Relaxed surfaces of FeCo8 (P-31m)

Miller indices refer to the conventional cell with roughly a = 4.3 Å, c = 6.1 Å. A slab's termination, or an adsorbate's site, needn't be the most stable one. Unless it was free, the lattice is the bulk crystal's, which may come from another functional.

A (0001) slab (16 Co and 2 Fe atoms, net moment 34.5 μB), relaxed in r2SCAN:
18
Lattice="4.3161 0 0 -2.1581 3.7379 0 0 0 24.3229" pbc="T T F"
Co 2.867 0 7.149
Co 0.725 1.255 7.149
Co -1.434 2.483 7.149
Fe 0 0 9.073
Co 2.158 1.246 9.126
Co 0 2.492 9.126
Co 1.444 0 11.154
Co -0.722 1.25 11.154
Co 1.436 2.488 11.154
Co 2.872 0 13.168
Co 0.722 1.25 13.168
Co -1.436 2.488 13.168
Fe 0 0 15.25
Co 2.158 1.246 15.197
Co 0 2.492 15.197
Co 1.449 0 17.174
Co -0.725 1.255 17.174
Co 1.434 2.483 17.174

A (0001) slab with O added as an adsorbate (48 Co, 6 Fe and 1 O atoms, net moment 104.1 μB), relaxed in r2SCAN with the first 27 atoms held:
55
Lattice="0 7.4757 0 -6.4742 3.7379 0 0 0 24.3229" pbc="T T F"
Co -1.434 2.483 5.899
Co -3.607 3.738 5.899
Co -5.75 4.993 5.899
Co -1.434 4.993 5.899
Co -3.592 6.221 5.899
Co -5.765 7.476 5.899
Co -1.449 7.476 5.899
Co -3.592 8.731 5.899
Co -5.75 9.959 5.899
Fe 0 0 7.823
Fe -2.158 3.738 7.823
Fe -4.316 7.476 7.823
Co -2.158 1.246 7.876
Co -4.316 2.492 7.876
Co 0 2.492 7.876
Co -4.316 4.984 7.876
Co 0 4.984 7.876
Co -2.158 6.23 7.876
Co -0.722 1.25 9.904
Co -2.88 2.488 9.904
Co -5.03 3.738 9.904
Co -0.714 3.738 9.904
Co -2.88 4.988 9.904
Co -5.038 6.225 9.904
Co -0.722 6.225 9.904
Co -2.872 7.476 9.904
Co -5.038 8.726 9.904
Co -1.435 2.486 11.917
Co -3.604 3.738 11.917
Co -5.753 4.987 11.928
Co -1.435 4.99 11.917
Co -3.591 6.219 11.922
Co -5.767 7.476 11.922
Co -1.442 7.476 11.928
Co -3.591 8.732 11.922
Co -5.753 9.965 11.928
Co -2.144 1.248 13.953
Co -4.321 2.505 13.953
Co -0.009 2.481 13.953
Fe -2.158 3.738 13.978
Co -4.321 4.971 13.953
Co -0.009 4.994 13.953
Co -2.144 6.227 13.953
Fe -4.316 7.476 13.959
Fe 0 0 14.056
Co -2.876 2.493 15.902
Co -0.721 3.738 15.902
Co -2.876 4.982 15.902
Co -5.026 6.246 15.881
Co -2.896 7.476 15.881
Co -5.026 8.706 15.881
Co -0.749 1.298 16.061
Co -4.976 3.738 16.059
Co -0.749 6.178 16.061
O 0.001 0 17.157
